Relaxed structures: I4/mmm Ba2ZnN2(110) on I-42d AgAlTe2(110)

4 cells of Ba2ZnN2(110) on 3 of AgAlTe2(110), with [1-10] along [001]; the film is strained by +4.1% and +2.6% in the plane and −2.4% along its normal. The learned potential PET-MAD placed the film on the substrate, for up to three pairs of terminations. DFT then relaxed up to 6 Å on each side of the interface, with the rest of the substrate held and the rest of the film rigid, and the same atoms of each slab alone.

The interface (27 Ag, 27 Al, 64 Ba, 64 N, 54 Te and 32 Zn atoms), relaxed in r2SCAN+rVV10:
268
Lattice="-9.6467 7.1874 0 -3.2092 -14.3747 0 0 0 56" pbc="T T F"
Te -3.008 -11.53 7.449
Te -5.154 -4.342 7.449
Te -7.3 2.845 7.449
Te -8.09 -8.084 8.096
Te -10.236 -0.897 8.096
Te -2.735 -0.897 8.096
Ag -3.55 -13.876 8.717
Ag -5.696 -6.689 8.717
Al -10.713 -3.383 8.711
Al -3.213 -3.383 8.711
Ag -7.842 0.499 8.717
Al -5.358 3.804 8.711
Ag -3.866 -10.916 9.998
Ag -6.012 -3.729 9.998
Ag -8.157 3.458 9.998
Te -6.733 -11.67 10.186
Te -8.879 -4.482 10.186
Te -1.378 -4.482 10.186
Al -9.122 -7.106 10.275
Al -1.621 -7.106 10.275
Al -3.767 0.081 10.275
Te -11.559 -8.081 10.422
Te -4.058 -8.081 10.422
Te -6.204 -0.894 10.422
Te -7.845 -8.013 12.41
Te -9.991 -0.826 12.41
Te -2.49 -0.825 12.41
Al -5.355 -7.187 12.501
Ag -10.178 -3.594 12.501
Ag -2.678 -3.594 12.501
Al -7.501 0 12.501
Al 0 0 12.501
Ag -4.823 3.594 12.501
Te -3.131 -11.752 12.592
Te -5.276 -4.565 12.592
Te -7.422 2.622 12.592
Al -4.282 -10.781 14.741
Te -4.204 -8.159 14.651
Ag -9.105 -7.187 14.741
Ag -1.605 -7.187 14.741
Al -6.428 -3.594 14.741
Te -6.349 -0.971 14.651
Ag -3.75 0 14.741
Al -8.574 3.594 14.741
Te -8.495 6.216 14.651
Te -6.772 -11.607 14.832
Te -8.918 -4.419 14.832
Te -1.417 -4.419 14.832
Te -3.022 -11.607 16.891
Te -5.168 -4.419 16.891
Te -7.314 2.768 16.891
Ag -5.355 -7.187 16.982
Al -10.178 -3.594 16.982
Al -2.678 -3.594 16.982
Ag -7.501 0 16.982
Ag 0 0 16.982
Al -4.823 3.594 16.982
Te -7.954 -8.159 17.073
Te -10.1 -0.971 17.073
Te -2.599 -0.971 17.073
Te -9.027 -4.565 19.132
Te -1.526 -4.565 19.132
Te -3.672 2.622 19.132
Ag -4.282 -10.781 19.223
Al -9.105 -7.187 19.223
Al -1.605 -7.187 19.223
Ag -6.428 -3.594 19.223
Al -3.75 0 19.223
Ag -8.574 3.594 19.223
Te -11.596 -8.013 19.314
Te -4.095 -8.013 19.314
Te -6.241 -0.825 19.314
Te -2.39 -0.946 21.24
Te -7.834 -8.054 21.348
Te -9.919 -0.903 21.281
Te -2.995 -11.747 21.462
Al -12.813 -7.18 21.468
Al -5.354 -7.185 21.48
Te -5.286 -4.56 21.548
Al -7.479 0.021 21.482
Te -7.406 2.649 21.506
Ag -10.013 -3.678 21.621
Ag -2.629 -3.733 21.599
Ag -4.741 3.521 21.648
Ag -1.62 -7.214 23.446
Ag -3.799 -0.512 23.508
Al -4.112 -10.703 23.579
Ag -9.121 -7.112 23.619
Al -8.687 3.536 23.638
Te -8.48 6.181 23.613
Te -4.232 -8.093 23.679
Al -6.496 -3.598 23.666
Te -6.48 -0.968 23.725
Te -3.217 2.373 23.679
Te -1.467 -4.504 23.999
Te -8.939 -4.394 24.072
Al -8.186 -10.514 24.751
Ag -0.475 0.29 25.448
Te -7.112 2.614 25.505
Te -2.892 -11.464 25.755
Te -7.798 -8.279 25.765
Te -5.294 -4.34 25.852
Te -2.731 -1.105 25.945
Te -10.366 -0.752 25.96
Ag -5.089 -7.238 26.32
Al -2.731 -3.715 26.301
Al -10.003 -3.297 26.315
Ag -7.513 -0.365 26.309
N -2.461 -4.235 28.041
N -9.548 -3.599 28.07
Zn -3.639 -5.691 28.3
Zn -8.53 -2.001 28.329
Ba -7.6 -5.657 28.376
Ba -9.596 1.675 28.425
Ba -2.852 -9.135 28.528
Ba -4.961 -1.801 28.51
N -4.761 -7.137 28.616
N -7.418 -0.529 28.623
Ba -6.502 -9.348 28.73
Zn -10.396 -8.974 28.745
Ba -11.428 -5.694 28.688
Ba -0.927 -1.864 28.724
Ba -5.851 1.807 28.678
Zn -2.402 1.768 28.816
N -9.467 -7.403 28.918
N -8.313 3.961 28.902
N -4.565 -11.117 28.981
N -3.649 0.448 28.995
N -7.32 -5.24 31.312
Zn -6.212 -3.773 31.318
Zn -11.012 -0.155 31.323
N -10.017 1.391 31.314
N -2.337 -8.901 31.36
Ba -5.119 -7.201 31.412
N -5.083 -2.325 31.359
Ba -7.375 -0.245 31.417
Ba -4.117 -11.034 31.543
N -6.818 -9.396 31.5
Ba -8.982 -7.45 31.493
N -11.629 -5.796 31.495
Ba -2.542 -3.846 31.472
Ba -9.884 -3.668 31.459
N -0.946 -1.604 31.485
Ba -3.489 -0.054 31.524
N -5.815 2.01 31.506
Ba -8.288 3.537 31.51
Zn -4.681 3.473 31.508
Zn -9.489 7.07 31.503
Zn -5.429 -12.71 34.327
N -4.419 -11.169 34.325
Ba -6.549 -9.241 34.328
Zn -10.253 -9.117 34.327
Ba -2.697 -9.005 34.329
N -9.243 -7.575 34.325
N -4.843 -7.058 34.326
Ba -11.373 -5.648 34.328
Zn -3.825 -5.523 34.327
Ba -7.521 -5.411 34.329
N -2.815 -3.982 34.325
N -9.667 -3.464 34.326
Ba -4.945 -2.054 34.328
Zn -8.648 -1.929 34.327
Ba -1.093 -1.817 34.329
N -7.638 -0.388 34.325
N -3.239 0.129 34.326
Ba -9.768 1.54 34.328
Ba -5.916 1.776 34.329
N -8.062 3.723 34.326
Ba -4.138 -11.038 37.189
Zn -7.841 -10.914 37.188
N -6.831 -9.372 37.186
N -2.432 -8.855 37.187
Ba -8.961 -7.445 37.189
Zn -12.664 -7.32 37.188
Ba -5.109 -7.208 37.19
N -11.654 -5.778 37.186
N -7.255 -5.261 37.187
Ba -2.533 -3.851 37.189
Zn -6.237 -3.726 37.188
Ba -9.932 -3.614 37.19
N -5.226 -2.185 37.186
N -0.827 -1.668 37.187
Ba -7.356 -0.257 37.189
Zn -11.06 -0.132 37.188
Ba -3.504 -0.021 37.19
N -10.05 1.409 37.186
N -5.65 1.926 37.187
Ba -8.328 3.573 37.19
Zn -5.429 -12.71 40.048
N -4.419 -11.169 40.046
Ba -6.549 -9.241 40.05
Zn -10.253 -9.117 40.048
N -9.243 -7.575 40.046
N -4.843 -7.058 40.048
Ba -11.373 -5.648 40.05
Zn -3.825 -5.523 40.048
N -2.815 -3.982 40.046
N -9.667 -3.464 40.048
Ba -4.945 -2.054 40.05
Zn -8.648 -1.929 40.048
N -7.638 -0.388 40.046
N -3.239 0.129 40.048
Ba -9.768 1.54 40.05
N -8.062 3.723 40.048
Ba -2.697 -9.005 40.05
Ba -7.521 -5.411 40.05
Ba -1.093 -1.817 40.05
Ba -5.916 1.776 40.05
Ba -4.138 -11.038 42.91
Zn -7.841 -10.914 42.909
N -6.831 -9.372 42.907
N -2.432 -8.855 42.909
Ba -8.961 -7.445 42.91
Zn -12.664 -7.32 42.909
Ba -5.109 -7.208 42.911
N -11.654 -5.778 42.907
N -7.255 -5.261 42.909
Ba -2.533 -3.851 42.91
Zn -6.237 -3.726 42.909
Ba -9.932 -3.614 42.911
N -5.226 -2.185 42.907
N -0.827 -1.668 42.909
Ba -7.356 -0.257 42.91
Zn -11.06 -0.132 42.909
Ba -3.504 -0.021 42.911
N -10.05 1.409 42.907
N -5.65 1.926 42.909
Ba -8.328 3.573 42.911
Ba -6.558 -9.236 45.759
Ba -2.685 -9.006 45.758
Ba -11.381 -5.642 45.759
Ba -7.509 -5.412 45.758
Ba -4.953 -2.049 45.759
Ba -1.081 -1.819 45.758
Ba -9.777 1.545 45.759
Ba -5.904 1.775 45.758
Zn -5.432 -12.711 45.852
N -4.391 -11.191 45.857
Zn -10.256 -9.117 45.852
N -9.214 -7.597 45.857
N -4.882 -7.035 45.864
Zn -3.828 -5.523 45.852
N -2.786 -4.004 45.857
N -9.705 -3.442 45.864
Zn -8.651 -1.929 45.852
N -7.61 -0.41 45.857
N -3.277 0.152 45.864
N -8.101 3.746 45.864
N -6.859 -9.365 48.456
N -2.425 -8.864 48.455
N -11.683 -5.771 48.456
N -7.249 -5.27 48.455
N -5.255 -2.178 48.456
N -0.821 -1.676 48.455
N -10.078 1.416 48.456
N -5.644 1.917 48.455
Ba -4.078 -10.959 48.589
Zn -7.853 -10.913 48.581
Ba -8.901 -7.366 48.589
Zn -12.676 -7.319 48.581
Ba -5.168 -7.284 48.59
Ba -2.473 -3.772 48.589
Ba -9.991 -3.69 48.59
Zn -6.248 -3.725 48.581
Ba -7.296 -0.178 48.589
Zn -11.072 -0.131 48.581
Ba -3.563 -0.097 48.59
Ba -8.386 3.497 48.59

The strained slab of I4/mmm Ba2ZnN2(110) alone (64 Ba, 64 N and 32 Zn atoms), relaxed in r2SCAN+rVV10:
160
Lattice="-9.6467 7.1874 0 -3.2092 -14.3747 0 0 0 33.6" pbc="T T F"
Zn -5.43 -12.717 6.839
Ba -6.489 -9.17 6.811
Zn -10.254 -9.123 6.839
Ba -2.75 -9.086 6.811
Ba -11.312 -5.576 6.81
Ba -7.572 -5.492 6.811
Zn -3.817 -5.534 6.84
Ba -4.884 -1.983 6.81
Zn -8.64 -1.94 6.839
Ba -1.14 -1.901 6.811
Ba -9.71 1.611 6.81
Ba -5.965 1.693 6.81
N -4.413 -11.168 6.947
N -9.236 -7.574 6.947
N -4.834 -7.083 6.947
N -2.799 -3.985 6.947
N -9.657 -3.49 6.946
N -7.624 -0.391 6.947
N -3.244 0.112 6.946
N -8.068 3.706 6.946
Zn -7.835 -10.921 9.583
N -6.769 -9.417 9.578
N -2.473 -8.832 9.577
Zn -12.658 -7.327 9.583
N -11.592 -5.823 9.578
N -7.296 -5.238 9.577
Zn -6.229 -3.736 9.583
N -5.164 -2.231 9.578
N -0.871 -1.641 9.577
Zn -11.053 -0.142 9.584
N -9.988 1.363 9.578
N -5.695 1.952 9.577
Ba -4.158 -11.05 9.656
Ba -8.982 -7.456 9.656
Ba -5.075 -7.208 9.657
Ba -2.553 -3.863 9.657
Ba -9.898 -3.614 9.656
Ba -7.376 -0.27 9.656
Ba -3.469 -0.022 9.656
Ba -8.293 3.571 9.657
Zn -5.421 -12.719 12.511
N -4.411 -11.178 12.509
Ba -6.541 -9.25 12.512
Zn -10.244 -9.126 12.511
Ba -2.689 -9.014 12.513
N -9.234 -7.584 12.509
N -4.835 -7.067 12.511
Ba -11.364 -5.657 12.512
Zn -3.816 -5.532 12.511
Ba -7.512 -5.42 12.513
N -2.806 -3.99 12.509
N -9.658 -3.473 12.511
Ba -4.936 -2.063 12.512
Zn -8.64 -1.938 12.511
Ba -1.084 -1.826 12.513
N -7.63 -0.397 12.509
N -3.23 0.12 12.511
Ba -9.759 1.531 12.512
Ba -5.908 1.767 12.513
N -8.053 3.714 12.511
Ba -4.129 -11.047 15.373
Zn -7.833 -10.922 15.372
N -6.823 -9.381 15.37
N -2.423 -8.864 15.372
Ba -8.952 -7.454 15.373
Zn -12.656 -7.329 15.372
Ba -5.1 -7.217 15.374
N -11.646 -5.787 15.37
N -7.246 -5.27 15.372
Ba -2.525 -3.86 15.373
Zn -6.228 -3.735 15.372
Ba -9.924 -3.623 15.374
N -5.218 -2.194 15.37
N -0.818 -1.677 15.372
Ba -7.348 -0.266 15.373
Zn -11.051 -0.141 15.372
Ba -3.496 -0.03 15.374
N -10.041 1.4 15.37
N -5.642 1.917 15.372
Ba -8.319 3.564 15.374
Zn -5.421 -12.719 18.233
N -4.411 -11.178 18.231
Ba -6.541 -9.25 18.234
Zn -10.244 -9.126 18.233
Ba -2.689 -9.014 18.235
N -9.234 -7.584 18.231
N -4.835 -7.067 18.233
Ba -11.364 -5.657 18.234
Zn -3.816 -5.532 18.233
Ba -7.512 -5.42 18.235
N -2.806 -3.99 18.231
N -9.658 -3.473 18.233
Ba -4.936 -2.063 18.234
Zn -8.64 -1.938 18.233
Ba -1.084 -1.826 18.235
N -7.63 -0.397 18.231
N -3.23 0.12 18.233
Ba -9.759 1.531 18.234
Ba -5.908 1.767 18.235
N -8.053 3.714 18.233
Ba -4.129 -11.047 21.095
Zn -7.833 -10.922 21.094
N -6.823 -9.381 21.092
N -2.423 -8.864 21.093
Ba -8.952 -7.454 21.095
Zn -12.656 -7.329 21.094
Ba -5.1 -7.217 21.096
N -11.646 -5.787 21.092
N -7.246 -5.27 21.093
Ba -2.525 -3.86 21.095
Zn -6.228 -3.735 21.094
Ba -9.924 -3.623 21.096
N -5.218 -2.194 21.092
N -0.818 -1.677 21.093
Ba -7.348 -0.266 21.095
Zn -11.051 -0.141 21.094
Ba -3.496 -0.03 21.096
N -10.041 1.4 21.092
N -5.642 1.917 21.093
Ba -8.319 3.564 21.096
Ba -6.549 -9.245 23.943
Ba -2.677 -9.015 23.943
Ba -11.373 -5.651 23.943
Ba -7.5 -5.421 23.943
Ba -4.945 -2.058 23.943
Ba -1.072 -1.828 23.943
Ba -9.768 1.536 23.943
Ba -5.896 1.766 23.943
Zn -5.424 -12.719 24.037
N -4.382 -11.2 24.042
Zn -10.247 -9.126 24.037
N -9.206 -7.606 24.042
N -4.873 -7.044 24.049
Zn -3.819 -5.532 24.037
N -2.778 -4.013 24.042
N -9.697 -3.45 24.049
Zn -8.643 -1.938 24.037
N -7.601 -0.419 24.042
N -3.269 0.143 24.049
N -8.092 3.737 24.049
N -6.851 -9.374 26.64
N -2.417 -8.872 26.64
N -11.674 -5.78 26.64
N -7.24 -5.279 26.64
N -5.246 -2.187 26.64
N -0.812 -1.685 26.64
N -10.07 1.407 26.64
N -5.636 1.908 26.64
Ba -4.069 -10.968 26.774
Ba -8.893 -7.375 26.774
Ba -5.159 -7.293 26.775
Ba -2.465 -3.781 26.774
Ba -9.983 -3.699 26.775
Zn -6.24 -3.734 26.766
Ba -7.288 -0.187 26.774
Zn -11.063 -0.14 26.766
Ba -3.555 -0.106 26.775
Ba -8.378 3.488 26.775
Zn -4.635 3.453 26.766
Zn -9.458 7.047 26.766
